Relaxed surfaces of Ba5Nb4O15 (P-3m1)

Miller indices refer to the conventional cell with roughly a = 5.8 Å, c = 11.8 Å. A slab's termination, or an adsorbate's site, needn't be the most stable one. Unless it was free, the lattice is the bulk crystal's, which may come from another functional.

A (0001) slab (10 Ba, 8 Nb and 30 O atoms), relaxed in r2SCAN+rVV10 with the first 28 atoms held:
48
Lattice="5.7905 0 0 -2.8952 5.0147 0 0 0 37.6338" pbc="T T F"
Ba 0 0 12.939
O 2.895 0 12.939
O -1.448 2.507 12.939
O 1.448 2.507 12.939
Nb 2.895 1.672 14.178
O 1.47 0.849 15.201
O 4.321 0.849 15.201
O 2.895 3.317 15.201
Ba 0 3.343 15.394
Nb 0 0 16.675
O 0 1.646 17.5
O -1.469 4.192 17.5
O 1.469 4.192 17.5
Ba 2.895 1.672 17.977
Ba 0 3.343 19.656
O 1.426 0.823 20.133
O 4.365 0.823 20.133
O 2.895 3.368 20.133
Nb 0 0 20.959
Ba 2.895 1.672 22.24
O 0 1.697 22.432
O -1.425 4.166 22.432
O 1.425 4.166 22.432
Nb 0 3.343 23.456
Ba 0 0 24.695
O 2.895 0 24.695
O -1.448 2.507 24.695
O 1.448 2.507 24.695
Ba 0 3.343 8.116
O 1.417 0.818 8.356
O 4.374 0.818 8.356
O 2.895 3.379 8.356
Nb 0 0 9.176
Ba 2.895 1.672 10.422
O 0 1.715 10.662
O -1.41 4.157 10.662
O 1.41 4.157 10.662
Nb 0 3.343 11.715
Nb 2.895 1.672 25.918
O 1.485 0.857 26.972
O 4.305 0.857 26.972
O 2.895 3.3 26.972
Ba 0 3.343 27.212
Nb 0 0 28.458
O 0 1.636 29.277
O -1.479 4.197 29.277
O 1.479 4.197 29.277
Ba 2.895 1.672 29.518

A (11-21) slab (20 Ba, 16 Nb and 60 O atoms), relaxed in r2SCAN+rVV10 with the first 42 atoms held:
96
Lattice="10.0294 0 0 5.0147 12.1076 0 0 0 29.1842" pbc="T T F"
Nb 5.015 5.71 12.293
O 5.863 11.887 12.3
O 10.878 11.876 12.344
Ba 11.701 6.954 12.599
O 6.712 7.141 12.645
O 4.192 2.011 12.85
O 9.206 2.001 12.893
Nb 8.358 8.135 12.89
Ba 5.015 9.338 13.186
O 10.029 9.338 13.186
O 5.838 4.568 13.48
O 10.853 4.558 13.523
Nb 11.701 10.542 13.483
O 13.347 11.535 13.728
Ba 8.358 11.723 13.774
O 9.181 6.8 14.029
Nb 10.029 0.859 14.08
O 4.166 6.79 14.073
O 1.646 1.66 14.277
Ba 6.686 2.123 14.391
O 7.522 8.992 14.592
O 12.537 8.992 14.592
Ba 3.343 3.753 14.793
O 8.383 4.217 14.907
Nb 10.029 5.018 15.104
O 10.878 11.195 15.112
O 5.863 11.184 15.155
Ba 6.686 6.262 15.411
O 11.727 6.449 15.457
O 4.192 1.309 15.704
O 9.206 1.319 15.662
Nb 3.343 7.443 15.701
O 5.015 8.646 15.998
Ba 10.029 8.646 15.998
O 5.838 3.865 16.334
O 10.853 3.876 16.291
Nb 6.686 9.849 16.294
O 8.332 10.843 16.539
Ba 13.373 11.03 16.585
O 4.166 6.108 16.841
Nb 5.015 0.166 16.891
O 9.181 6.097 16.884
O 11.758 5.531 8.136
O 9.035 6.715 8.481
O 4.345 7.633 8.793
Ba 4.038 4.882 8.916
O 7.525 10.238 9.222
Nb 10.609 6.317 9.28
Ba 6.969 7.761 9.635
O 0.876 0.62 9.768
O 11.712 7.919 9.799
O 3.975 2.61 10.06
Nb 3.574 8.59 10.129
O 4.843 10.004 10.298
Ba 9.945 9.908 10.472
Nb 6.773 11.324 10.513
O 10.472 4.997 10.604
O 5.92 5.396 10.693
O 3.513 0.043 10.939
Ba 8.504 0.213 11.027
O 6.647 2.103 11.115
Nb 4.882 1.539 11.244
O 9.206 7.46 11.295
Ba 1.651 2.775 11.529
O 4.133 7.484 11.479
O 12.477 9.739 11.705
O 7.547 9.65 11.864
Ba 8.287 4.558 12
O 3.391 4.896 11.975
Ba 1.762 1.323 17.128
O 6.646 0.983 17.213
O 12.541 8.336 17.282
O 7.428 8.342 17.506
Ba 8.446 3.015 17.652
O 10.803 10.487 17.784
O 5.842 10.574 17.844
Nb 5.258 4.379 18.005
O 3.507 3.884 18.276
Ba 11.74 5.757 18.35
O 6.507 5.98 18.445
O 4.074 0.55 18.47
Nb 8.423 6.665 18.469
O 9.771 1 18.685
Ba 4.827 8.184 18.756
O 9.766 8.036 18.891
O 6.2 3.252 19.099
Nb 11.522 9.287 19.244
O 13.248 10.414 19.213
O 9.125 5.302 19.411
Ba 8.19 10.349 19.373
O 12.444 7.811 19.889
Nb 14.538 11.711 19.924
Ba 6.157 0.851 20.155
O 10.672 10.25 20.527
O 5.992 10.927 20.646
O 8.471 0.399 21.143

A (11-21) slab (30 Ba, 24 Nb and 90 O atoms), relaxed in r2SCAN+rVV10 with the first 42 atoms held:
144
Lattice="10.0294 0 0 5.0147 12.1076 0 0 0 34.8067" pbc="T T F"
Nb 10.029 5.018 15.104
O 10.878 11.195 15.112
O 5.863 11.184 15.155
Ba 6.686 6.262 15.411
O 11.727 6.449 15.457
O 4.192 1.309 15.704
O 9.206 1.319 15.662
Nb 3.343 7.443 15.701
O 5.015 8.646 15.998
Ba 10.029 8.646 15.998
O 5.838 3.865 16.334
O 10.853 3.876 16.291
Nb 6.686 9.849 16.294
O 8.332 10.843 16.539
Ba 13.373 11.03 16.585
O 4.166 6.108 16.841
Nb 5.015 0.166 16.891
O 9.181 6.097 16.884
O 6.661 0.968 17.089
Ba 1.672 1.431 17.203
O 7.522 8.3 17.403
O 12.537 8.3 17.403
Ba 8.358 3.061 17.604
O 3.368 3.524 17.718
Nb 5.015 4.326 17.916
O 5.863 10.502 17.923
O 10.878 10.492 17.966
Ba 11.701 5.569 18.222
O 6.712 5.757 18.268
O 4.192 0.627 18.473
O 9.206 0.616 18.515
Nb 8.358 6.75 18.513
Ba 5.015 7.954 18.809
O 10.029 7.954 18.809
O 5.838 3.183 19.103
O 10.853 3.173 19.145
Nb 11.701 9.157 19.105
O 13.347 10.151 19.35
Ba 8.358 10.338 19.396
O 4.166 5.405 19.695
O 9.181 5.416 19.652
Nb 5.015 11.582 19.702
O 11.787 5.55 8.131
O 9.087 6.822 8.457
O 4.345 7.646 8.864
Ba 4.046 4.86 9.004
Nb 10.641 6.344 9.266
O 7.513 10.3 9.284
Ba 6.972 7.787 9.552
O 0.835 0.664 9.88
O 11.713 7.929 9.858
O 3.992 2.54 10.052
Nb 3.58 8.612 10.197
O 4.839 10.041 10.344
Ba 9.909 9.933 10.477
O 10.448 5.039 10.594
Nb 6.733 11.352 10.588
O 5.977 5.496 10.685
Ba 8.456 0.253 11.027
O 3.417 0.078 11.081
O 6.646 2.164 11.154
Nb 4.895 1.567 11.324
O 9.136 7.479 11.319
Ba 1.679 2.837 11.547
O 4.146 7.567 11.579
O 12.447 9.784 11.699
O 3.419 4.977 11.794
O 7.508 9.635 11.927
Ba 8.263 4.491 12.009
Nb 5.039 5.736 12.286
O 10.84 11.896 12.274
O 5.82 11.822 12.434
Ba 11.629 6.932 12.634
O 9.227 2.017 12.8
O 6.685 7.1 12.77
O 4.228 2.173 12.893
Nb 8.307 8.125 12.894
O 10.035 9.343 13.195
Ba 5.062 9.405 13.254
O 5.831 4.501 13.397
Nb 11.687 10.529 13.443
O 10.912 4.563 13.537
O 13.298 11.588 13.713
Ba 8.33 11.694 13.797
Nb 10.053 0.868 14.045
O 4.145 6.662 14.109
O 9.205 6.779 14.074
O 1.647 1.694 14.268
Ba 6.702 2.074 14.432
O 12.557 8.982 14.524
O 7.524 8.977 14.67
Ba 3.335 3.795 14.849
O 8.389 4.198 14.873
O 1.637 0.311 19.942
Ba 6.685 0.719 20.024
O 7.523 7.587 20.202
O 12.5 7.626 20.163
Ba 3.399 2.418 20.418
O 8.415 2.821 20.582
Nb 10.061 3.635 20.738
O 5.849 9.824 20.685
O 10.892 9.912 20.722
Ba 6.627 4.929 20.988
O 11.7 5.047 21.088
O 14.187 12.018 21.293
Nb 3.313 6.073 21.379
O 9.269 12.083 21.434
O 4.978 7.302 21.588
Ba 10.014 7.306 21.562
Nb 6.647 8.493 21.909
O 5.855 2.498 22.11
O 10.884 2.565 22.052
O 8.278 9.529 22.099
Ba 13.334 9.622 22.143
O 9.058 4.832 22.343
O 4.171 4.799 22.528
Nb 10.042 10.828 22.596
Ba 6.793 12.049 22.733
O 12.511 6.986 22.891
O 11.664 11.617 23.031
O 7.392 7.025 23.104
Ba 8.463 1.602 23.263
O 10.717 9.032 23.377
O 5.795 9.255 23.408
Nb 5.339 3.054 23.783
Ba 11.754 4.351 24.018
Nb 8.426 5.3 24.015
O 3.6 2.632 24.172
O 6.507 4.697 24.177
O 9.067 11.208 24.164
Ba 4.822 6.859 24.438
O 14.858 11.75 24.389
O 9.743 6.642 24.507
O 6.308 1.924 24.846
O 9.162 3.879 24.844
O 13.177 9.073 24.779
Nb 11.493 7.916 24.867
Ba 8.149 8.94 25.02
O 12.433 6.462 25.518
Nb 4.465 10.314 25.537
Ba 11.142 11.633 25.828
O 10.633 8.873 26.143
O 5.869 9.344 26.215
O 13.46 11.079 26.788

A (10-10) slab (15 Ba, 12 Nb and 45 O atoms), relaxed in r2SCAN+rVV10:
72
Lattice="5.7905 0 0 0 11.7564 0 0 0 30.8442" pbc="T T F"
O 5.745 0.106 7.53
O 2.858 4.554 8.574
Ba 5.751 9.345 8.729
Ba 5.747 5.135 8.796
Nb 5.752 1.157 8.972
O 2.85 9.568 9.073
O 1.475 2.158 9.379
O 4.244 2.164 9.387
O 1.332 7.204 9.482
O 4.376 7.205 9.478
Nb 2.854 3.7 10.145
Nb 2.854 7.998 10.188
O 5.753 11.656 10.367
Ba 2.856 11.634 10.549
O 1.4 4.485 11.009
O 4.304 4.488 11.015
O 1.33 9.439 11.356
O 4.381 9.44 11.352
Ba 5.749 6.767 12.005
O 2.856 7.216 11.952
O 2.854 2.228 12.09
Ba 5.749 2.506 12.12
Nb 5.75 10.421 12.213
O 1.396 11.748 12.918
O 4.312 11.748 12.917
Ba 2.855 5.081 13.617
O 5.751 4.592 13.706
Ba 2.855 9.208 13.739
Nb 2.855 1.265 13.752
O 5.749 9.461 13.846
O 1.423 2.295 14.543
O 4.288 2.295 14.542
O 1.381 7.158 14.626
O 4.327 7.158 14.629
O 2.855 0 15.422
Ba 5.75 0 15.422
Nb 5.75 3.791 15.382
Nb 5.75 7.965 15.462
O 1.381 4.598 16.218
O 4.327 4.598 16.215
O 1.423 9.462 16.301
O 4.288 9.462 16.303
O 5.749 2.296 16.998
Ba 2.855 2.549 17.105
O 5.751 7.164 17.138
Nb 2.855 10.491 17.092
Ba 2.855 6.675 17.227
O 1.396 0.009 17.926
O 4.312 0.008 17.927
Nb 5.75 1.336 18.632
Ba 5.749 9.251 18.724
Ba 5.749 4.989 18.839
O 2.854 9.528 18.754
O 2.856 4.54 18.892
O 1.33 2.318 19.489
O 4.381 2.317 19.492
O 1.4 7.271 19.835
O 4.304 7.268 19.829
Ba 2.856 0.122 20.295
O 5.753 0.101 20.478
Nb 2.854 3.759 20.656
Nb 2.854 8.056 20.699
O 1.332 4.553 21.362
O 4.376 4.551 21.366
O 1.475 9.598 21.465
O 4.244 9.593 21.457
O 2.85 2.188 21.771
Nb 5.752 10.6 21.873
Ba 5.747 6.621 22.048
Ba 5.751 2.411 22.115
O 2.858 7.202 22.271
O 5.745 11.651 23.314

A (01-13) slab (20 Ba, 16 Nb and 60 O atoms), relaxed in r2SCAN+rVV10:
96
Lattice="5.7905 0 0 -2.8952 19.0929 0 0 0 28.1512" pbc="T T F"
O 2.92 1.755 7.451
O 0.027 9.373 7.923
Nb 2.925 0.285 8.474
Ba 2.923 13.28 8.507
O 1.59 18.349 8.55
Ba 0.028 6.891 8.591
O -1.528 18.344 8.559
O 2.924 6.564 8.792
O -1.501 15.542 9.19
O 1.56 15.543 9.183
Nb 2.926 16.776 9.267
Ba 2.923 3.897 9.363
O -1.329 11.507 9.445
O 1.386 11.507 9.444
O 0.028 4.124 9.467
Nb 0.028 10.229 9.501
O 2.928 1.143 10.15
O 1.462 8.623 10.234
O 4.385 8.623 10.234
Ba 0.029 1.104 10.409
Nb 2.923 7.396 10.465
Ba 0.029 13.592 10.83
O 1.463 5.935 11.036
O 4.383 5.936 11.037
O 2.921 17.448 10.964
O 2.922 13.382 11.067
Nb 0.028 4.539 11.323
Ba 0.029 17.25 11.405
Ba 2.923 10.734 11.587
O 1.478 3.175 11.683
O 4.367 3.177 11.683
O 0.029 10.662 11.796
Nb 2.925 1.681 12.385
O 1.505 0.479 12.491
O 4.347 0.482 12.493
Ba 0.028 7.907 12.538
O 2.922 7.921 12.547
O -1.428 15.326 12.527
O 1.484 15.326 12.527
Nb 2.923 14.183 12.763
O 0.028 5.126 13.309
O -1.389 12.598 13.307
O 1.444 12.598 13.308
Ba 2.923 5.103 13.362
Nb 0.028 11.29 13.632
Ba 2.924 17.564 13.765
O 2.924 2.419 14.059
O -1.42 9.878 14.075
O 1.475 9.879 14.076
O 0.028 17.338 14.092
Ba 0.028 2.192 14.386
Nb 2.923 8.467 14.519
O 1.506 7.158 14.844
O 4.34 7.158 14.843
O 2.924 14.631 14.842
Ba 0.028 14.654 14.79
Nb 0.028 5.574 15.388
O 1.467 4.43 15.624
O 4.379 4.43 15.624
O 0.027 11.836 15.604
Ba 2.923 11.849 15.613
O 1.505 0.184 15.66
O 4.347 0.182 15.658
Nb 0.03 18.075 15.766
O 2.924 9.094 16.355
O -1.417 16.582 16.468
O 1.472 16.58 16.468
Ba 0.028 9.023 16.564
Ba 2.924 2.506 16.747
Nb 2.923 15.218 16.828
O 0.027 6.375 17.084
O -1.432 13.822 17.115
O 1.488 13.82 17.114
O 0.026 2.309 17.187
Ba 2.924 6.165 17.321
Nb 0.028 12.36 17.686
Ba 2.924 18.652 17.742
O -1.433 11.134 17.918
O 1.489 11.134 17.917
O 0.032 18.613 18.001
O 1.566 8.249 18.706
O 4.281 8.25 18.707
Nb 2.923 9.527 18.651
O 2.923 15.632 18.684
Ba 0.028 15.859 18.788
Nb 0.03 2.981 18.884
O 1.394 4.215 18.961
O 4.455 4.213 18.968
O 0.029 13.192 19.359
O 1.367 1.413 19.592
O 4.486 1.408 19.601
Ba 0.028 6.477 19.644
Ba 2.923 12.866 19.56
Nb 2.925 0.378 19.678
O 2.923 10.384 20.228
O 0.025 18.002 20.701

A (01-12) slab (15 Ba, 12 Nb and 45 O atoms), relaxed in r2SCAN+rVV10:
72
Lattice="5.7905 0 0 0 15.4532 0 0 0 27.2452" pbc="T T F"
O 2.948 1.665 7.54
O 1.357 14.454 8.036
O 4.492 14.437 8.062
Nb 2.93 15.438 8.184
O 1.498 11.63 8.297
O 4.409 11.613 8.287
Nb 0.05 12.715 8.452
Ba 2.942 9.569 8.969
O 0.037 8.696 9.36
Ba 0.037 6.099 9.642
O 2.933 5.981 9.668
Ba 2.933 3.221 9.792
O 2.923 0.434 10.025
O 0.04 3.358 9.964
Ba 0.036 0.333 10.223
O 0.049 13.086 10.25
Ba 2.941 12.728 10.534
Nb 0.041 9.296 11.123
O 1.485 10.457 11.127
O 4.389 10.46 11.129
Nb 2.933 6.352 11.537
O 1.484 7.634 11.49
O 4.379 7.635 11.489
O 1.481 4.87 11.785
O 4.387 4.87 11.784
Nb 0.038 3.397 11.886
O 1.491 2.061 11.962
O 4.376 2.06 11.959
O 1.504 14.729 12.175
O 4.357 14.726 12.167
Nb 2.931 0.444 12.313
Ba 0.04 12.471 12.881
O 2.935 12.162 13.141
Ba 2.935 9.428 13.245
O 0.038 9.375 13.339
Ba 0.037 6.509 13.623
O 2.933 6.509 13.623
O 0.038 3.644 13.906
Ba 2.935 3.591 14
O 2.935 0.857 14.104
Ba 0.04 0.547 14.364
Nb 2.931 12.574 14.932
O 1.504 13.743 15.07
O 4.357 13.745 15.078
O 1.491 10.958 15.284
O 4.376 10.958 15.287
Nb 0.038 9.621 15.359
O 1.481 8.148 15.46
O 4.387 8.149 15.461
Nb 2.933 6.667 15.708
O 1.484 5.385 15.755
O 4.379 5.383 15.756
O 1.485 2.562 16.118
O 4.389 2.559 16.117
Nb 0.041 3.723 16.122
Ba 2.941 0.291 16.711
Ba 0.036 12.686 17.023
O 0.049 15.386 16.995
O 2.923 12.585 17.221
O 0.04 9.661 17.282
Ba 2.933 9.798 17.454
Ba 0.037 6.92 17.604
O 2.933 7.038 17.577
O 0.037 4.323 17.885
Ba 2.942 3.449 18.276
Nb 0.05 0.303 18.793
O 1.498 1.388 18.948
O 4.409 1.406 18.958
Nb 2.93 13.033 19.061
O 1.357 14.017 19.21
O 4.492 14.035 19.183
O 2.948 11.354 19.705

A (10-14) slab (25 Ba, 20 Nb and 75 O atoms), relaxed in r2SCAN+rVV10 with the first 50 atoms held:
120
Lattice="5.7905 0 0 0 23.2502 0 0 0 29.5749" pbc="T T F"
O 0 1.618 12.252
Ba 2.895 1.618 12.252
Nb 0 3.687 12.476
O 0 5.624 12.526
Ba 2.895 5.744 12.68
O 0 9.672 12.819
Nb 0 7.834 12.94
O 1.469 14.619 12.971
O 4.321 14.619 12.971
Ba 2.895 9.935 13.218
O 1.47 18.666 13.264
O 4.321 18.666 13.264
O 1.448 22.705 13.52
O 4.343 22.705 13.52
O 1.425 3.494 13.775
O 4.365 3.494 13.775
Ba 0 12.226 13.821
O 1.426 7.541 14.068
O 4.365 7.541 14.068
Nb 2.895 14.326 14.1
O 2.895 12.489 14.22
Ba 0 16.416 14.359
O 2.895 16.536 14.513
Nb 2.895 18.473 14.563
Ba 0 20.542 14.787
O 2.895 20.542 14.787
Nb 2.895 22.611 15.011
O 2.895 1.298 15.062
Ba 0 1.418 15.215
O 2.895 5.345 15.355
Nb 2.895 3.507 15.475
O 1.426 10.293 15.507
O 4.365 10.293 15.507
Ba 0 5.608 15.754
O 1.425 14.339 15.8
O 4.365 14.339 15.8
O 1.448 18.379 16.055
O 4.343 18.379 16.055
O 1.47 22.418 16.311
O 4.321 22.418 16.311
Ba 2.895 7.899 16.357
O 1.469 3.215 16.604
O 4.321 3.215 16.604
Nb 0 10 16.635
O 0 8.162 16.756
Ba 2.895 12.09 16.895
O 0 12.209 17.048
Nb 0 14.147 17.099
O 0 16.216 17.323
Ba 2.895 16.216 17.323
O 1.433 23.077 7.868
O 4.401 23.064 7.875
O 1.491 3.931 8.294
O 4.356 3.934 8.302
O 3.246 9.021 8.843
Ba 0.027 21.009 8.784
Ba 0.023 1.744 8.854
O 1.925 11.848 8.914
Nb 2.914 22.942 8.916
O 2.895 21.127 9.201
Nb 2.921 3.671 9.381
O 2.915 1.777 9.518
Ba 0.039 5.551 9.53
O 2.911 5.991 9.586
Ba 0.164 10.203 9.926
Nb 3.034 7.766 10.084
O 2.688 14.428 10.231
Nb 2.703 12.568 10.368
O 1.399 18.91 10.421
O 4.356 18.908 10.417
O 1.398 22.95 10.721
O 4.384 22.95 10.727
O 4.446 12.016 10.808
Ba 5.719 14.488 10.795
O 1.451 3.834 11.053
O 4.342 3.843 11.057
O 4.556 7.852 11.165
O 1.547 8.08 11.194
Ba 2.854 16.892 11.392
Nb 5.767 18.756 11.546
O 1.546 11.847 11.64
O 5.767 16.832 11.655
Ba 2.886 20.799 11.781
O 5.783 20.827 11.974
Nb 5.788 22.849 11.989
Nb 5.788 18.235 17.586
O 5.783 20.257 17.601
Ba 2.886 20.285 17.794
O 5.767 1.002 17.92
O 1.546 5.987 17.935
Nb 5.767 22.328 18.029
Ba 2.854 0.942 18.183
O 1.547 9.753 18.381
O 4.556 9.982 18.41
O 1.451 14 18.522
O 4.342 13.991 18.518
Ba 5.719 3.345 18.779
O 4.446 5.818 18.766
O 4.384 18.134 18.848
O 1.398 18.134 18.854
Nb 2.703 5.265 19.207
O 1.399 22.173 19.154
O 4.356 22.176 19.158
O 2.688 3.405 19.344
Nb 3.034 10.067 19.491
Ba 0.164 7.63 19.649
O 2.911 11.843 19.989
Ba 0.039 12.282 20.045
O 2.915 16.057 20.057
Nb 2.921 14.163 20.193
O 2.895 19.957 20.374
O 1.925 5.985 20.661
O 3.246 8.813 20.732
Ba 0.023 16.09 20.721
Nb 2.914 18.142 20.659
Ba 0.027 20.075 20.791
O 1.491 13.903 21.281
O 4.356 13.9 21.272
O 1.433 18.007 21.707
O 4.401 18.02 21.7

A (01-11) slab (30 Ba, 24 Nb and 90 O atoms), relaxed in r2SCAN+rVV10:
144
Lattice="5.7905 0 0 0 25.5624 0 0 0 29.6378" pbc="T T F"
Ba 0 0.045 8.068
O 2.895 0.212 8.069
O 0 2.699 8.559
Ba 2.895 2.793 8.638
Ba 0 15.634 8.649
O 2.895 15.838 8.66
O 1.469 8.411 8.929
O 4.322 8.411 8.929
Ba 0 6.262 9.027
O 1.436 21.055 8.973
O 4.355 21.055 8.973
O 2.895 5.366 9.106
Ba 2.895 18.879 9.112
O 0 18.072 9.185
Nb 2.895 9.412 9.434
Nb 0 22.036 9.473
O 1.381 23.822 9.491
O 4.41 23.822 9.491
O 1.427 11.118 9.644
O 4.363 11.118 9.644
Nb 2.895 24.963 9.798
Nb 0 12.243 10.099
O 1.374 13.832 10.109
O 4.417 13.832 10.109
O 1.409 0.976 10.237
O 4.381 0.976 10.237
Nb 2.895 15.207 10.395
Nb 0 2.439 10.456
O 1.449 3.692 10.824
O 4.341 3.692 10.824
O 1.454 16.441 10.941
O 4.336 16.441 10.941
Nb 2.895 5.378 10.962
Nb 0 18.11 11.056
O 1.457 6.481 11.336
O 4.334 6.481 11.336
O 2.895 9.217 11.252
O 0 21.931 11.294
Ba 0 8.884 11.393
O 1.432 19.223 11.414
O 4.358 19.223 11.414
Ba 2.895 21.593 11.46
O 2.895 24.726 11.795
O 0 12.029 11.93
Ba 0 24.621 11.934
Ba 2.895 11.868 12.002
Ba 2.895 1.932 12.486
O 0 2.004 12.549
O 2.895 14.64 12.573
Ba 0 14.771 12.577
Ba 0 4.878 13.021
O 2.895 4.748 13.126
Ba 2.895 17.626 13.088
O 0 17.52 13.201
Ba 2.895 7.891 13.589
O 1.421 10.251 13.579
O 4.369 10.251 13.579
O 1.467 23.004 13.559
O 4.323 23.004 13.559
O 0 7.534 13.718
Ba 0 20.646 13.664
O 2.895 20.225 13.835
Nb 2.895 24.099 13.951
Nb 0 11.313 14.094
O 1.423 0.221 14.156
O 4.368 0.221 14.156
O 1.454 12.964 14.268
O 4.337 12.964 14.268
Nb 0 1.489 14.496
Nb 2.895 14.264 14.562
O 1.455 2.964 14.808
O 4.335 2.964 14.808
O 1.455 15.719 14.83
O 4.335 15.719 14.83
Nb 2.895 4.419 15.076
Nb 0 17.195 15.142
O 1.454 5.719 15.37
O 4.337 5.719 15.37
Nb 0 7.371 15.544
O 1.423 18.462 15.482
O 4.368 18.462 15.482
Nb 2.895 20.147 15.686
O 2.895 24.022 15.803
O 0 11.149 15.92
Ba 2.895 10.793 16.049
Ba 0 23.6 15.974
O 1.421 8.433 16.059
O 4.369 8.433 16.059
O 1.467 21.242 16.079
O 4.323 21.242 16.079
O 0 1.163 16.436
Ba 2.895 1.058 16.549
O 2.895 13.936 16.512
Ba 0 13.806 16.617
Ba 0 3.913 17.06
O 2.895 4.044 17.065
O 0 16.68 17.089
Ba 2.895 16.752 17.152
Ba 2.895 6.816 17.636
O 0 6.655 17.707
Ba 0 19.625 17.704
O 2.895 19.52 17.843
Ba 0 9.8 18.245
Ba 2.895 22.653 18.178
O 1.432 25.023 18.224
O 4.358 25.023 18.224
O 1.457 12.202 18.301
O 4.334 12.202 18.301
O 0 22.315 18.344
O 2.895 9.467 18.386
Nb 0 0.574 18.582
O 1.454 2.243 18.696
O 4.336 2.243 18.696
Nb 2.895 13.306 18.676
O 1.449 14.992 18.814
O 4.341 14.992 18.814
Nb 2.895 3.477 19.243
Nb 0 16.245 19.182
O 1.409 17.708 19.401
O 4.381 17.708 19.401
O 1.374 4.852 19.529
O 4.417 4.852 19.529
Nb 0 6.441 19.538
Nb 2.895 19.283 19.84
O 1.427 7.565 19.994
O 4.363 7.565 19.994
O 1.381 20.424 20.147
O 4.41 20.424 20.147
Nb 2.895 9.272 20.204
Nb 0 22.21 20.165
O 0 0.612 20.453
O 2.895 13.318 20.532
Ba 2.895 25.368 20.526
Ba 0 12.422 20.611
O 1.469 10.273 20.709
O 4.322 10.273 20.709
O 1.436 23.191 20.665
O 4.355 23.191 20.665
O 2.895 2.846 20.978
Ba 0 3.05 20.989
Ba 2.895 15.891 21
O 0 15.985 21.079
O 2.895 18.472 21.568
Ba 0 18.639 21.57

A (10-13) slab (20 Ba, 16 Nb and 60 O atoms), relaxed in r2SCAN+rVV10 with the first 38 atoms held:
96
Lattice="5.7905 0 0 2.8952 19.0929 0 0 0 28.1512" pbc="T T F"
O 2.895 0.155 12.024
O 5.79 15.198 12.272
Ba 5.79 0.468 12.385
Ba 2.895 15.336 12.408
Nb 5.79 17.442 12.388
Ba 2.895 11.19 12.532
O 5.79 11.19 12.532
Nb 5.79 13.27 12.479
Nb 5.79 9.11 12.584
Ba 2.895 2.819 12.679
Nb 5.79 4.938 12.675
Ba 2.895 7.044 12.655
O 5.79 7.183 12.791
O 5.79 3.133 13.039
O 4.365 17.302 13.545
O 7.216 17.302 13.545
O 4.365 13.252 13.792
O 7.216 13.252 13.792
O 1.448 9.215 14.076
O 4.343 9.215 14.076
O 1.47 5.177 14.359
O 4.321 5.177 14.359
O 1.469 1.127 14.606
O 4.321 1.127 14.606
O 2.895 15.296 15.112
O 2.895 11.246 15.36
Ba 5.79 11.385 15.496
Nb 2.895 13.491 15.476
Ba 5.79 15.61 15.473
O 2.895 7.239 15.619
Ba 5.79 7.239 15.619
Nb 2.895 9.319 15.567
Ba 5.79 3.093 15.743
Nb 2.895 5.159 15.672
Nb 2.895 0.987 15.763
Ba 2.895 17.961 15.766
O 2.895 3.232 15.879
O 5.79 18.274 16.127
O 0.539 3.477 8.175
O 7.296 17.231 8.163
O 4.336 13.076 8.331
O 7.285 13.054 8.325
O 1.429 8.941 8.447
O 4.372 8.944 8.445
O 0.279 0.206 8.877
Ba 5.802 11.035 9.246
Ba 2.983 0.072 9.298
Nb 5.942 2.094 9.286
Ba 5.82 14.908 9.305
Ba 2.834 4.517 9.413
Nb 2.912 12.94 9.444
Nb 2.794 17.111 9.442
Nb 2.901 8.937 9.497
O 2.941 15.256 9.542
Ba 5.79 7.154 9.705
O 2.906 11.028 9.801
O 2.905 7.038 9.864
O 4.291 2.284 10.091
O 1.475 2.197 10.527
O 4.583 17.295 10.464
O 7.482 17.45 10.882
O 4.355 13.185 11.072
O 7.242 13.215 11.06
O 1.407 9.036 11.265
O 4.384 9.034 11.266
O 1.41 5.044 11.472
O 4.371 5.021 11.486
O 4.306 13.386 16.68
O 7.267 13.409 16.666
O 1.489 9.395 16.885
O 4.302 9.393 16.886
O 1.46 5.244 17.079
O 4.347 5.214 17.091
O 4.587 0.979 17.27
O 4.37 16.232 17.625
O 1.688 1.134 17.687
O 7.186 16.145 18.06
O 5.8 11.391 18.287
O 5.801 7.402 18.35
Ba 2.895 11.275 18.446
O 5.837 3.173 18.609
Nb 5.689 1.319 18.709
Nb 5.807 5.49 18.707
Nb 5.797 9.492 18.654
Ba 5.729 13.912 18.738
Ba 2.925 3.521 18.846
Ba 2.907 7.394 18.905
Nb 3.047 16.335 18.866
Ba 5.878 18.358 18.853
O 3.174 18.223 19.274
O 1.477 9.485 19.706
O 4.324 9.489 19.704
O 1.441 5.353 19.82
O 4.39 5.375 19.827
O 4.4 1.198 19.988
O 3.435 14.952 19.976
